Relaxed surfaces of Co2MnAl (Fm-3m)

Miller indices refer to the conventional cell with roughly a = 5.7 Å. A slab's termination, or an adsorbate's site, needn't be the most stable one. Unless it was free, the lattice is the bulk crystal's, which may come from another functional.

A (110) slab (6 Al, 12 Co and 6 Mn atoms, net moment 30.1 μB), relaxed in r2SCAN:
24
Lattice="4.003 0 0 0 5.6611 0 0 0 24.2874" pbc="T T F"
Co 2.001 1.439 7.062
Co 2.001 4.222 7.062
Mn 0 0 7.183
Al 0 2.831 7.206
Al 2.001 0 9.117
Mn 2.001 2.831 9.106
Co 0 1.408 9.156
Co 0 4.253 9.156
Co 2.001 1.413 11.132
Co 2.001 4.248 11.132
Mn 0 0 11.155
Al 0 2.831 11.151
Al 2.001 0 13.136
Mn 2.001 2.831 13.133
Co 0 1.418 13.155
Co 0 4.244 13.155
Co 2.001 1.423 15.131
Co 2.001 4.238 15.131
Mn 0 0 15.181
Al 0 2.831 15.171
Al 2.001 0 17.081
Mn 2.001 2.831 17.104
Co 0 1.392 17.225
Co 0 4.269 17.225
